Relaxed structures from a DFT study of C on Si's site next to F on C's site in SiC (P63mc); 4H polytype

They can include metastable forms, forms that only their symmetry keeps from distorting, and reference structures, such as a clean host or a free molecule. Many lattices were held, and may come from another functional. Learned potentials proposed many of the starting structures, and made any amorphous part.

A supercell with the defect (48 C, 1 F and 47 Si atoms, net moment 1 μB), relaxed in r2SCAN:
96
Lattice="9.2337 5.3311 0 -9.2337 5.3311 0 0 5.3311 10.0772" pbc="T T T"
Si -9.23 5.33 0.003
Si -6.156 5.329 0.002
Si 3.078 5.329 0.003
Si 6.152 5.33 0.003
Si -4.62 7.997 0.02
Si 1.543 7.997 0.02
C -1.539 2.654 1.883
C 1.552 2.665 1.875
C -6.161 5.327 1.901
C -3.076 5.326 1.873
C -0.002 5.326 1.873
C 3.083 5.327 1.902
C 6.155 5.316 1.878
C -4.62 7.991 1.911
C -1.539 7.954 1.851
C 1.542 7.992 1.912
C 4.603 7.996 1.874
C 0 10.647 1.878
Si 0.028 1.754 2.47
Si -4.619 4.438 2.517
Si -1.539 4.446 2.493
Si 1.542 4.438 2.518
Si 4.626 4.439 2.54
Si -6.157 7.106 2.535
Si -3.077 7.098 2.517
Si 0.001 7.098 2.516
Si 3.081 7.105 2.535
Si 6.129 7.086 2.469
Si -1.538 9.751 2.493
Si 1.531 9.77 2.54
C 6.129 7.084 4.332
C 0.03 12.413 4.333
C -1.538 4.431 4.408
C 1.546 4.447 4.418
C -6.167 7.116 4.432
C -3.078 7.102 4.414
C 0.002 7.102 4.413
C 3.093 7.115 4.432
C -4.592 9.781 4.449
C -1.538 9.756 4.394
C 1.516 9.78 4.45
C 4.612 9.778 4.417
Si 7.696 7.942 4.725
Si -3.086 5.332 5.044
Si 0.009 5.332 5.044
Si -7.722 8.003 5.044
Si -1.538 7.988 5.039
Si 1.544 7.996 5.049
Si 4.645 8.003 5.044
Si 3.095 5.339 5.053
Si -4.62 7.998 5.05
Si -3.031 10.668 5.072
Si -0.045 10.667 5.072
Si 3.062 10.67 5.053
F -1.538 12.899 6.3
C 0.012 5.386 6.925
C -4.65 8.016 6.933
C -1.539 7.998 6.923
C 1.57 8.01 6.933
C 4.741 8.025 6.938
C -6.107 10.683 6.938
C 3.028 10.681 6.938
C 6.14 10.716 6.924
C 1.415 13.355 6.937
C -2.902 10.677 7.017
C -0.178 10.676 7.019
Si -1.541 6.248 7.549
Si 1.569 6.239 7.56
Si -6.204 8.901 7.559
Si -3.076 8.874 7.568
Si -0.004 8.873 7.569
Si 3.127 8.9 7.56
Si 6.288 8.993 7.646
Si -4.521 11.574 7.58
Si 1.44 11.573 7.581
Si 4.582 11.571 7.559
Si -0.137 14.325 7.646
C -1.54 11.012 7.741
C -1.539 11.443 9.255
C -1.54 6.212 9.448
C 1.545 6.216 9.453
C -6.167 8.886 9.452
C -3.089 8.86 9.455
C 0.01 8.859 9.455
C 3.088 8.885 9.454
C 6.141 8.889 9.502
C 4.61 11.547 9.453
C -4.611 11.554 9.47
C 1.532 11.554 9.47
C 0.013 14.22 9.503
Si -1.539 13.289 9.999
Si -1.539 7.988 10.068
Si 1.553 7.99 10.067
Si -3.079 10.637 10.054
Si 0.002 10.637 10.054
Si 4.602 13.321 10.066

A supercell with the defect (48 C, 1 F and 47 Si atoms, net moment 1 μB), relaxed in HSE06:
96
Lattice="9.2337 5.3311 0 -9.2337 5.3311 0 0 5.3311 10.0772" pbc="T T T"
Si -6.156 5.329 0.002
Si 3.078 5.328 0.003
Si 6.152 5.329 0.003
Si -4.62 7.996 0.02
Si 1.542 7.997 0.02
Si 0.003 10.66 0.003
C -1.539 2.654 1.885
C 1.552 2.665 1.875
C -6.161 5.327 1.902
C -3.076 5.326 1.872
C -0.002 5.326 1.872
C 3.083 5.327 1.902
C 6.155 5.315 1.878
C -4.62 7.991 1.912
C -1.539 7.952 1.85
C 1.542 7.992 1.912
C 4.603 7.996 1.873
C 0.001 10.646 1.878
Si 0.028 1.753 2.469
Si -4.619 4.438 2.517
Si -1.539 4.447 2.492
Si 1.542 4.438 2.517
Si 4.626 4.439 2.541
Si -6.157 7.105 2.535
Si -3.078 7.098 2.517
Si 0.001 7.098 2.516
Si 3.081 7.105 2.535
Si 6.129 7.085 2.469
Si -1.538 9.75 2.492
Si 1.531 9.77 2.541
C 6.128 7.082 4.332
C 0.031 12.412 4.332
C -1.538 4.432 4.406
C 1.546 4.447 4.418
C -6.168 7.116 4.433
C -3.078 7.102 4.414
C 0.002 7.102 4.413
C 3.093 7.115 4.433
C -1.538 9.756 4.394
C 4.612 9.778 4.417
C -4.591 9.781 4.451
C 1.516 9.781 4.451
Si 7.696 7.942 4.721
Si -3.086 5.332 5.044
Si 0.008 5.332 5.043
Si -7.722 8.003 5.044
Si -1.538 7.988 5.038
Si 1.544 7.996 5.05
Si 4.646 8.004 5.045
Si 3.095 5.339 5.053
Si -4.62 7.998 5.05
Si -3.03 10.667 5.073
Si -0.046 10.667 5.074
Si 3.062 10.67 5.053
F -1.537 12.908 6.296
C 0.012 5.387 6.925
C -4.651 8.017 6.934
C -1.539 7.998 6.923
C 1.571 8.011 6.934
C 4.746 8.026 6.94
C -6.105 10.684 6.938
C 3.026 10.682 6.939
C 6.139 10.717 6.925
C 1.41 13.356 6.938
C -2.895 10.679 7.02
C -0.184 10.678 7.022
Si -1.541 6.248 7.549
Si 1.57 6.24 7.56
Si -6.206 8.901 7.559
Si -3.075 8.875 7.569
Si -0.005 8.874 7.569
Si 3.129 8.9 7.56
Si 6.295 8.995 7.647
Si -4.518 11.574 7.581
Si 1.437 11.573 7.581
Si 4.582 11.572 7.559
Si -0.144 14.327 7.646
C -1.54 11.005 7.743
C -1.539 11.439 9.248
C -1.54 6.212 9.448
C 1.545 6.215 9.453
C -6.167 8.885 9.452
C -3.089 8.859 9.455
C 0.01 8.859 9.456
C 3.088 8.885 9.454
C 6.142 8.888 9.502
C 4.61 11.546 9.453
C -4.611 11.553 9.47
C 1.532 11.554 9.47
C 0.012 14.219 9.503
Si -1.539 13.286 10
Si -1.539 7.987 10.068
Si 1.554 7.99 10.067
Si -3.079 10.636 10.053
Si 0.001 10.636 10.053
Si 4.602 13.321 10.065

A supercell with the defect (48 C, 1 F and 47 Si atoms, net moment 1 μB), relaxed in PBEsol:
96
Lattice="9.2337 5.3311 0 -9.2337 5.3311 0 0 5.3311 10.0772" pbc="T T T"
Si -6.156 5.328 0.003
Si 3.079 5.327 0.003
Si 6.153 5.328 0.001
Si -4.622 7.995 0.021
Si 1.544 7.995 0.02
Si 0.003 10.659 0.001
C -1.539 7.951 1.846
C -1.539 2.654 1.885
C 1.552 2.664 1.876
C -6.162 5.327 1.902
C -3.077 5.326 1.87
C -0.001 5.327 1.871
C 3.084 5.326 1.903
C 6.156 5.314 1.878
C -4.621 7.991 1.912
C 1.543 7.992 1.912
C 4.603 7.995 1.875
C 0 10.645 1.878
Si 0.026 1.753 2.472
Si -4.619 4.438 2.517
Si -1.539 4.447 2.492
Si 1.542 4.438 2.517
Si 4.627 4.439 2.542
Si -6.157 7.105 2.537
Si -3.078 7.098 2.516
Si 0.001 7.098 2.516
Si 3.081 7.105 2.536
Si 6.131 7.086 2.471
Si -1.538 9.748 2.492
Si 1.53 9.77 2.542
C 6.129 7.084 4.34
C 0.031 12.412 4.34
C -1.538 4.437 4.406
C 1.547 4.447 4.417
C -6.166 7.116 4.433
C -3.078 7.103 4.412
C 0.003 7.103 4.411
C 3.093 7.115 4.432
C -1.537 9.756 4.393
C 4.611 9.778 4.416
C -4.589 9.783 4.452
C 1.515 9.781 4.452
Si 7.697 7.949 4.727
Si -3.087 5.334 5.042
Si 0.009 5.334 5.042
Si -7.719 8.003 5.046
Si -1.538 7.988 5.038
Si 1.544 7.996 5.049
Si 4.643 8.004 5.046
Si 3.096 5.339 5.053
Si -4.619 7.998 5.05
Si -3.03 10.669 5.078
Si -0.045 10.668 5.079
Si 3.062 10.67 5.053
F -1.536 12.923 6.331
C 0.013 5.384 6.922
C -4.65 8.019 6.934
C -1.539 7.998 6.922
C 1.569 8.012 6.934
C 4.738 8.027 6.94
C -6.104 10.683 6.939
C 3.024 10.681 6.939
C 6.137 10.715 6.922
C 1.418 13.356 6.938
C -2.886 10.688 7.022
C -0.194 10.686 7.025
Si -1.541 6.245 7.548
Si 1.571 6.239 7.559
Si -6.205 8.9 7.558
Si -3.073 8.877 7.568
Si -0.007 8.875 7.569
Si 3.127 8.9 7.56
Si 6.276 8.989 7.64
Si -4.519 11.572 7.578
Si 1.438 11.571 7.578
Si 4.58 11.571 7.559
Si -0.126 14.32 7.638
C -1.54 11.001 7.74
C -1.539 11.436 9.231
C -1.54 6.211 9.446
C 1.544 6.215 9.452
C -6.166 8.885 9.452
C -3.089 8.859 9.454
C 0.009 8.859 9.455
C 3.087 8.885 9.453
C 6.141 8.885 9.498
C 4.611 11.545 9.452
C -4.613 11.553 9.469
C 1.533 11.553 9.469
C 0.012 14.216 9.499
Si -1.539 13.282 9.995
Si -1.539 7.988 10.067
Si 1.553 7.989 10.068
Si -3.078 10.637 10.052
Si 0.001 10.637 10.051
Si 4.602 13.32 10.066

A supercell with the defect (48 C, 1 F and 47 Si atoms, net moment 1 μB), relaxed in RPBE:
96
Lattice="9.2337 5.3311 0 -9.2337 5.3311 0 0 5.3311 10.0772" pbc="T T T"
Si -6.156 5.328 0.003
Si 3.079 5.327 0.003
Si 6.152 5.328 0.002
Si -4.622 7.995 0.021
Si 1.545 7.995 0.02
Si 0.003 10.659 0.002
C -1.539 7.951 1.848
C -1.539 2.654 1.885
C 1.552 2.664 1.875
C -6.162 5.327 1.902
C -3.077 5.326 1.871
C -0.001 5.327 1.871
C 3.083 5.326 1.903
C 6.156 5.314 1.878
C -4.621 7.991 1.913
C 1.543 7.992 1.913
C 4.603 7.996 1.874
C 0 10.645 1.878
Si 0.027 1.753 2.47
Si -4.619 4.438 2.517
Si -1.539 4.448 2.491
Si 1.542 4.438 2.518
Si 4.626 4.438 2.542
Si -6.157 7.105 2.537
Si -3.078 7.098 2.517
Si 0.001 7.098 2.516
Si 3.082 7.105 2.537
Si 6.13 7.085 2.47
Si -1.538 9.748 2.492
Si 1.531 9.77 2.542
C 6.127 7.082 4.337
C 0.033 12.411 4.337
C -1.538 4.438 4.404
C 1.547 4.447 4.417
C -6.168 7.116 4.434
C -3.078 7.103 4.413
C 0.003 7.103 4.412
C 3.094 7.115 4.433
C -1.537 9.756 4.393
C 4.611 9.778 4.416
C -4.59 9.782 4.451
C 1.516 9.781 4.451
Si 7.696 7.949 4.715
Si -3.087 5.333 5.042
Si 0.009 5.333 5.042
Si -7.72 8.003 5.047
Si -1.538 7.988 5.038
Si 1.544 7.996 5.05
Si 4.644 8.004 5.047
Si 3.095 5.339 5.053
Si -4.62 7.998 5.051
Si -3.032 10.667 5.076
Si -0.044 10.666 5.076
Si 3.062 10.669 5.053
F -1.538 12.932 6.324
C 0.013 5.384 6.922
C -4.652 8.017 6.934
C -1.539 7.998 6.922
C 1.572 8.011 6.934
C 4.745 8.028 6.941
C -6.104 10.683 6.939
C 3.025 10.681 6.94
C 6.138 10.715 6.922
C 1.411 13.357 6.94
C -2.894 10.685 7.018
C -0.186 10.683 7.021
Si -1.541 6.245 7.548
Si 1.57 6.239 7.559
Si -6.209 8.9 7.558
Si -3.075 8.876 7.568
Si -0.005 8.875 7.569
Si 3.131 8.899 7.56
Si 6.293 8.991 7.645
Si -4.52 11.573 7.578
Si 1.439 11.572 7.578
Si 4.581 11.57 7.559
Si -0.142 14.322 7.644
C -1.54 11.003 7.741
C -1.539 11.441 9.24
C -1.54 6.21 9.446
C 1.544 6.214 9.452
C -6.167 8.885 9.451
C -3.089 8.86 9.455
C 0.01 8.859 9.455
C 3.087 8.885 9.453
C 6.14 8.885 9.502
C 4.611 11.545 9.452
C -4.613 11.553 9.469
C 1.533 11.553 9.469
C 0.013 14.216 9.503
Si -1.539 13.283 9.997
Si -1.539 7.988 10.067
Si 1.553 7.989 10.067
Si -3.079 10.638 10.053
Si 0.001 10.638 10.052
Si 4.602 13.32 10.065
